Relaxed surfaces of CsK2ScP2O8 (P-3m1)

Miller indices refer to the conventional cell with roughly a = 5.5 Å, c = 7.8 Å. A slab's termination, or an adsorbate's site, needn't be the most stable one. Unless it was free, the lattice is the bulk crystal's, which may come from another functional.

A (0001) slab (4 Cs, 8 K, 32 O, 8 P and 4 Sc atoms), relaxed in r2SCAN:
56
Lattice="5.5068 0 0 0 9.538 0 0 0 32.1057" pbc="T T F"
Cs 0 9.535 8.246
O 2.753 1.299 8.904
O 0 6.681 8.911
P 2.753 1.53 10.401
K 0 3.245 10.405
P 0 6.43 10.392
K 2.753 7.907 10.549
O 2.753 3.028 10.793
O 1.25 5.639 10.865
O 4.257 5.639 10.865
O 1.486 0.868 11.015
O 4.021 0.868 11.015
O 0 7.807 11.127
Sc 2.753 4.765 11.998
Sc 0 0.013 12.221
O 1.261 3.892 13.219
O 4.246 3.892 13.219
O 2.753 6.526 13.22
O 0 1.724 13.417
O 1.5 8.707 13.417
O 4.007 8.707 13.417
P 0 3.219 13.824
P 2.753 7.927 13.895
K 0 6.364 13.999
K 2.753 1.602 14.051
O 0 3.347 15.332
O 2.753 7.803 15.399
Cs 2.753 4.788 15.99
Cs 0 9.519 16.115
O 0 6.504 16.707
O 2.753 1.422 16.773
K 0 3.167 18.054
K 2.753 7.943 18.107
P 0 6.38 18.21
P 2.753 1.55 18.282
O 2.753 3.045 18.689
O 1.254 5.6 18.689
O 4.253 5.6 18.689
O 1.493 0.877 18.887
O 4.014 0.877 18.887
O 0 7.781 18.886
Sc 2.753 4.756 19.884
Sc 0 0.004 20.108
O 2.753 6.5 20.979
O 1.268 3.901 21.09
O 4.239 3.901 21.09
O 1.504 8.668 21.241
O 4.003 8.668 21.241
O 0 1.741 21.313
K 0 6.4 21.556
K 2.753 1.524 21.701
P 0 3.239 21.704
P 2.753 7.877 21.713
O 0 3.47 23.201
O 2.753 7.626 23.195
Cs 2.753 4.772 23.86

A (0001) slab (2 Cs, 4 K, 16 O, 4 P and 2 Sc atoms), relaxed in r2SCAN with the first 13 atoms held:
28
Lattice="5.5068 0 0 -2.7534 4.769 0 0 0 31.4178" pbc="T T F"
O 0 1.723 13.316
O -1.261 3.907 13.316
O 1.261 3.907 13.316
P 0 3.179 13.852
K 2.753 1.59 14.038
O 0 3.179 15.365
Cs 0 0 16.053
O 2.753 1.59 16.741
K 0 3.179 18.067
P 2.753 1.59 18.253
O 1.493 0.862 18.789
O 4.014 0.862 18.789
O 2.753 3.046 18.789
Cs 0 0 8.177
O 2.753 1.59 8.838
P 2.753 1.59 10.358
K 0 3.179 10.743
O 1.489 0.86 10.892
O 4.018 0.86 10.892
O 2.753 3.05 10.892
Sc 0 0 12.185
Sc 0 0 20.092
O 0 1.731 21.165
O -1.254 3.904 21.165
O 1.254 3.904 21.165
P 0 3.179 21.709
K 2.753 1.59 22.613
O 0 3.179 23.215
